Relaxed surfaces of TiIn2Ga13Ni12 (F-43m)

Miller indices refer to the conventional cell with roughly a = 11.5 Å. A slab's termination, or an adsorbate's site, needn't be the most stable one. Unless it was free, the lattice is the bulk crystal's, which may come from another functional.

A (110) slab (26 Ga, 4 In, 24 Ni and 2 Ti atoms), relaxed in RPBE with the first 28 atoms held:
56
Lattice="8.3398 0 0 0 11.7942 0 0 0 21.0484" pbc="T T F"
Ti 0 0 9.529
Ni 2.096 1.482 9.529
Ni 6.244 1.482 9.529
Ga 4.17 2.949 9.529
Ga 0 2.99 9.529
Ni 2.179 4.357 9.529
Ni 6.161 4.357 9.529
In 0 5.897 9.529
Ga 4.17 5.965 9.529
Ga 0 8.805 9.529
In 4.17 8.846 9.529
Ni 2.006 10.376 9.529
Ni 6.334 10.376 9.529
Ga 4.17 11.727 9.529
Ni 0 1.418 11.534
Ni 4.17 1.54 11.52
Ga 2.114 0 11.643
Ga 6.226 0 11.643
Ni 4.17 4.415 11.602
Ga 2.056 5.897 11.584
Ga 6.284 5.897 11.584
Ga 2.133 8.846 11.566
Ga 6.207 8.846 11.566
Ni 0 10.312 11.625
Ga 2.037 2.949 11.661
Ga 6.303 2.949 11.661
Ni 4.17 7.315 11.693
Ni 0 7.438 11.707
Ga 2.1 2.932 7.274
Ga 6.239 2.932 7.274
Ga 2.053 0.049 7.376
Ga 6.286 0.049 7.376
Ga 2.076 5.925 7.382
Ga 6.264 5.925 7.382
Ni 4.17 7.249 7.427
Ni 0 7.458 7.41
Ga 2.073 8.78 7.398
Ga 6.267 8.78 7.398
Ni 0 1.526 7.564
Ni 4.17 1.466 7.595
Ni 4.17 4.451 7.568
Ni 0 10.291 7.551
Ni 2.075 7.379 13.527
Ni 6.264 7.379 13.527
Ni 2.089 4.549 13.574
Ni 6.251 4.549 13.574
Ni 1.999 10.129 13.583
Ni 6.34 10.129 13.583
In 4.17 0.016 13.791
Ga 4.17 3.018 13.826
Ti 4.17 5.907 13.752
Ga 0 11.737 13.791
In 0 2.827 13.935
Ga 0 5.898 13.885
Ga 4.17 8.791 13.919
Ga 0 8.742 14.013

A (110) slab (26 Ga, 4 In, 24 Ni and 2 Ti atoms), relaxed in RPBE with the first 28 atoms held:
56
Lattice="8.3398 0 0 0 11.7942 0 0 0 21.0484" pbc="T T F"
Ga 0 8.742 5.785
In 0 2.827 5.863
Ga 0 5.898 5.914
Ga 4.17 8.791 5.879
In 4.17 0.016 6.008
Ga 4.17 3.018 5.973
Ti 4.17 5.907 6.047
Ga 0 11.737 6.007
Ni 2.089 4.549 6.225
Ni 6.251 4.549 6.225
Ni 1.999 10.129 6.215
Ni 6.34 10.129 6.215
Ni 2.075 7.379 6.271
Ni 6.264 7.379 6.271
Ga 2.037 2.949 8.137
Ga 6.303 2.949 8.137
Ni 4.17 7.315 8.106
Ni 0 7.438 8.091
Ga 2.114 0 8.156
Ga 6.226 0 8.156
Ni 4.17 4.415 8.196
Ga 2.056 5.897 8.214
Ga 6.284 5.897 8.214
Ga 2.133 8.846 8.233
Ga 6.207 8.846 8.233
Ni 0 10.312 8.174
Ni 0 1.418 8.264
Ni 4.17 1.54 8.279
Ni 2.094 1.498 10.199
Ni 6.245 1.498 10.199
Ni 2.176 4.323 10.226
Ni 6.164 4.323 10.226
Ga 4.17 5.944 10.24
Ga 0 8.809 10.223
Ti 0 0.036 10.295
Ga 4.17 2.927 10.295
Ga 0 2.997 10.333
In 0 5.873 10.304
Ni 2.006 10.391 10.257
Ni 6.334 10.391 10.257
Ga 4.17 11.727 10.326
In 4.17 8.845 10.357
Ni 4.17 1.476 12.236
Ni 4.17 4.448 12.23
Ni 0 10.286 12.231
Ni 0 1.523 12.274
Ga 2.058 0.058 12.408
Ga 6.282 0.058 12.408
Ga 2.078 5.91 12.418
Ga 6.262 5.91 12.418
Ni 4.17 7.207 12.378
Ni 0 7.457 12.377
Ga 2.055 8.773 12.401
Ga 6.285 8.773 12.401
Ga 2.1 2.935 12.526
Ga 6.24 2.935 12.526

A (110) slab with C added as an adsorbate (1 C, 26 Ga, 4 In, 24 Ni and 2 Ti atoms), relaxed in RPBE with the first 28 atoms held:
57
Lattice="8.3398 0 0 0 11.7942 0 0 0 21.0484" pbc="T T F"
Ga 2.1 2.932 6.024
Ga 6.239 2.932 6.024
Ga 2.053 0.049 6.126
Ga 6.286 0.049 6.126
Ga 2.076 5.925 6.132
Ga 6.264 5.925 6.132
Ga 2.073 8.78 6.148
Ga 6.267 8.78 6.148
Ni 4.17 7.249 6.177
Ni 0 7.458 6.16
Ni 0 1.526 6.314
Ni 4.17 1.466 6.345
Ni 4.17 4.451 6.318
Ni 0 10.291 6.301
Ti 0 0 8.279
Ni 2.096 1.482 8.279
Ni 6.244 1.482 8.279
Ga 4.17 2.949 8.279
Ga 0 2.99 8.279
Ni 2.179 4.357 8.279
Ni 6.161 4.357 8.279
In 0 5.897 8.279
Ga 4.17 5.965 8.279
Ga 0 8.805 8.279
In 4.17 8.846 8.279
Ni 2.006 10.376 8.279
Ni 6.334 10.376 8.279
Ga 4.17 11.727 8.279
Ni 4.161 1.542 10.237
Ga 2.13 8.813 10.242
Ga 6.207 8.869 10.221
Ni 0.043 1.407 10.277
Ga 2.046 5.897 10.28
Ni 0.037 10.287 10.331
Ga 2.132 0.003 10.442
Ga 6.26 0.015 10.424
Ga 2.032 2.934 10.435
Ga 6.327 2.858 10.422
Ni 4.17 4.465 10.379
Ga 6.319 5.847 10.401
Ni 4.181 7.23 10.476
Ni 8.307 7.467 10.473
Ni 2.087 7.369 12.245
Ni 2.135 4.555 12.304
Ni 6.283 7.641 12.292
Ni 2.058 10.138 12.288
Ni 6.36 10.203 12.272
Ni 6.287 4.129 12.417
Ga 0.036 11.706 12.547
In 4.209 0.039 12.578
Ga 4.084 2.974 12.568
Ti 4.316 5.901 12.58
Ga 4.144 8.828 12.602
Ga 0.088 5.892 12.735
Ga 0.07 8.825 12.706
In 0.189 2.735 12.765
C 6.358 5.89 12.976

A (110) slab with C added as an adsorbate (1 C, 26 Ga, 4 In, 24 Ni and 2 Ti atoms), relaxed in RPBE with the first 28 atoms held:
57
Lattice="8.3398 0 0 0 11.7942 0 0 0 21.0484" pbc="T T F"
Ga 2.1 2.932 6.024
Ga 6.239 2.932 6.024
Ga 2.053 0.049 6.126
Ga 6.286 0.049 6.126
Ga 2.076 5.925 6.132
Ga 6.264 5.925 6.132
Ga 2.073 8.78 6.148
Ga 6.267 8.78 6.148
Ni 4.17 7.249 6.177
Ni 0 7.458 6.16
Ni 0 1.526 6.314
Ni 4.17 1.466 6.345
Ni 4.17 4.451 6.318
Ni 0 10.291 6.301
Ti 0 0 8.279
Ni 2.096 1.482 8.279
Ni 6.244 1.482 8.279
Ga 4.17 2.949 8.279
Ga 0 2.99 8.279
Ni 2.179 4.357 8.279
Ni 6.161 4.357 8.279
In 0 5.897 8.279
Ga 4.17 5.965 8.279
Ga 0 8.805 8.279
In 4.17 8.846 8.279
Ni 2.006 10.376 8.279
Ni 6.334 10.376 8.279
Ga 4.17 11.727 8.279
Ni 4.17 1.508 10.204
Ga 2.127 8.829 10.205
Ga 6.212 8.829 10.205
Ni 0 1.339 10.322
Ga 2.053 5.877 10.305
Ga 6.286 5.877 10.305
Ga 2.013 2.916 10.445
Ga 6.327 2.916 10.445
Ni 0 7.511 10.409
Ni 0 10.291 10.366
Ni 4.17 4.421 10.515
Ni 4.17 7.271 10.463
Ga 2.13 11.773 10.457
Ga 6.209 11.773 10.457
Ni 2.044 7.442 12.207
Ni 6.296 7.442 12.207
Ni 2.2 4.518 12.32
Ni 6.14 4.518 12.32
Ni 1.965 10.095 12.284
Ni 6.375 10.095 12.284
Ga 0 5.835 12.483
Ga 4.17 2.408 12.552
In 0 2.92 12.594
Ga 4.17 8.878 12.56
Ga 0 11.735 12.56
C 4.17 4.32 12.715
Ti 4.17 6.229 12.737
In 4.17 11.615 12.719
Ga 0 8.712 12.78

A (110) slab (26 Ga, 4 In, 24 Ni and 2 Ti atoms), relaxed in RPBE with the first 28 atoms held:
56
Lattice="8.3398 0 0 0 11.7942 0 0 0 21.0484" pbc="T T F"
Ga 2.1 2.932 6.024
Ga 6.239 2.932 6.024
Ga 2.053 0.049 6.126
Ga 6.286 0.049 6.126
Ga 2.076 5.925 6.132
Ga 6.264 5.925 6.132
Ga 2.073 8.78 6.148
Ga 6.267 8.78 6.148
Ni 4.17 7.249 6.177
Ni 0 7.458 6.16
Ni 0 1.526 6.314
Ni 4.17 1.466 6.345
Ni 4.17 4.451 6.318
Ni 0 10.291 6.301
Ti 0 0 8.279
Ni 2.096 1.482 8.279
Ni 6.244 1.482 8.279
Ga 4.17 2.949 8.279
Ga 0 2.99 8.279
Ni 2.179 4.357 8.279
Ni 6.161 4.357 8.279
In 0 5.897 8.279
Ga 4.17 5.965 8.279
Ga 0 8.805 8.279
In 4.17 8.846 8.279
Ni 2.006 10.376 8.279
Ni 6.334 10.376 8.279
Ga 4.17 11.727 8.279
Ga 2.142 8.838 10.245
Ga 6.198 8.838 10.245
Ni 0 1.414 10.301
Ni 4.17 1.549 10.252
Ga 2.041 5.9 10.267
Ga 6.299 5.9 10.267
Ni 4.17 4.443 10.364
Ni 0 7.517 10.413
Ni 0 10.29 10.36
Ga 2.031 2.909 10.48
Ga 6.309 2.909 10.48
Ni 4.17 7.243 10.45
Ga 2.104 11.793 10.46
Ga 6.236 11.793 10.46
Ni 2.073 7.379 12.227
Ni 6.267 7.379 12.227
Ni 2.082 4.571 12.296
Ni 6.258 4.571 12.296
Ni 2.011 10.099 12.309
Ni 6.329 10.099 12.309
Ti 4.17 5.904 12.509
In 4.17 0.027 12.58
Ga 4.17 3.032 12.595
Ga 0 5.913 12.58
Ga 4.17 8.777 12.634
Ga 0 11.715 12.567
In 0 2.831 12.718
Ga 0 8.737 12.739
